Relaxed structures from a DFT study of the aqueous cleavage of the Si-O bond of Si(OH)3-OSi(OH)3 (a cluster model of SiO2) by OH⁻; 3 further explicit waters

They can include metastable forms and fragments. Learned potentials proposed many of the starting structures.

The reactants' complex (13 H, 11 O and 2 Si atoms, charge -1, singlet), relaxed in B3LYP-D4 in a continuum of water:
26
pbc="F F F"
O 2.951 -1.35 1.575
Si 1.877 -0.396 0.785
O 1.695 -1.007 -0.722
O 2.513 1.105 0.685
O 0.455 -0.377 1.569
Si -1.177 -0.099 1.443
O -1.379 1.53 1.28
O -1.83 -0.989 0.302
O -1.822 -0.376 2.946
O 0.357 0.893 -2.409
O -0.309 -2.72 -0.895
O 0.524 2.644 -0.383
O -2.234 0.07 -2.056
H 3.164 -1.145 2.497
H 0.869 0.203 -1.937
H 1.901 1.8 0.337
H -0.748 2.001 0.688
H -0.942 -2.102 -0.394
H -2.134 -1.277 3.114
H -0.585 0.596 -2.335
H 1.007 -1.733 -0.822
H -0.205 -3.501 -0.332
H 0.436 2.128 -1.232
H 0.563 3.581 -0.626
H -2.824 0.831 -1.953
H -2.125 -0.311 -1.126

The products' complex (13 H, 11 O and 2 Si atoms, charge -1, singlet), relaxed in B3LYP-D4 in a continuum of water:
26
pbc="F F F"
O 1.297 2.233 1.219
Si 1.483 1.775 -0.337
O 2.612 2.842 -0.875
O 2.045 0.224 -0.365
O 0.146 1.887 -1.251
Si -0.859 -1.585 -1.403
O -1.428 -0.122 -1.21
O -1.794 -2.46 -2.451
O -0.747 -2.513 -0.045
O 1.004 -1.39 1.738
O -0.505 0.763 2.608
O 0.69 -1.43 -2.039
O -2.632 0.542 1.01
H 0.64 1.735 1.77
H 2.859 2.802 -1.81
H 1.528 -0.873 1.091
H -2.195 0.28 0.135
H -1.64 -3.415 -2.502
H -0.129 -2.167 0.65
H 0.459 -0.702 2.184
H -1.348 0.718 2.072
H -0.763 1.009 3.509
H 1.178 -2.247 -2.223
H 1.665 -0.376 -1.055
H -3.07 1.387 0.833
H -0.497 1.084 -1.255

An intermediate (13 H, 11 O and 2 Si atoms, charge -1, singlet), relaxed in B3LYP-D4 in a continuum of water:
26
pbc="F F F"
O 1.398 -1.583 2.081
Si 1.165 -1.407 0.46
O 2.64 -1.117 -0.213
O 0.629 -2.857 -0.105
O 0.135 -0.246 0.124
Si -0.927 1.064 -0.153
O -2.221 -0.039 -0.302
O -0.512 1.728 1.359
O -0.045 1.468 -1.557
O 1.302 0.918 3.163
O -2.02 2.456 -0.376
O -2.093 -2.723 -0.18
O 2.247 0.389 -2.447
H 1.437 -0.722 2.568
H 2.594 -0.619 -1.068
H -0.359 -2.922 -0.153
H -3.085 0.383 -0.408
H -0.975 2.558 1.543
H -0.339 2.287 -1.979
H 0.651 1.262 2.493
H 2.12 1.411 2.998
H -2.504 2.463 -1.213
H -2.482 -3.063 -1
H -2.171 -1.732 -0.247
H 1.381 0.785 -2.156
H 2.033 -0.142 -3.228

An intermediate (13 H, 11 O and 2 Si atoms, charge -1, singlet), relaxed in B3LYP-D4 in a continuum of water:
26
pbc="F F F"
O -2.184 0.158 1.607
Si -0.677 0.796 1.828
O -0.93 1.786 3.129
O 0.49 -0.28 2.004
O -0.319 1.745 0.521
Si 0.364 1.619 -0.983
O -0.178 0.34 -1.944
O 1.781 2.417 -1.372
O -0.61 2.836 -1.732
O 1.813 -2.251 -1.179
O 0.191 -2.67 0.984
O 1.587 0.28 -0.224
O -1.81 -1.521 -0.582
H -2.221 -0.457 0.835
H -0.151 2.214 3.51
H 1.262 -0.01 0.711
H -0.77 0.647 -2.647
H 1.605 3.262 -1.81
H -1.534 2.831 -1.446
H 1.287 -2.431 -1.973
H 0.181 -3.378 1.645
H 0.297 -1.797 1.482
H 1.694 -0.566 -0.732
H -1.177 -2.092 -0.093
H 1.247 -2.551 -0.425
H -1.235 -0.926 -1.114
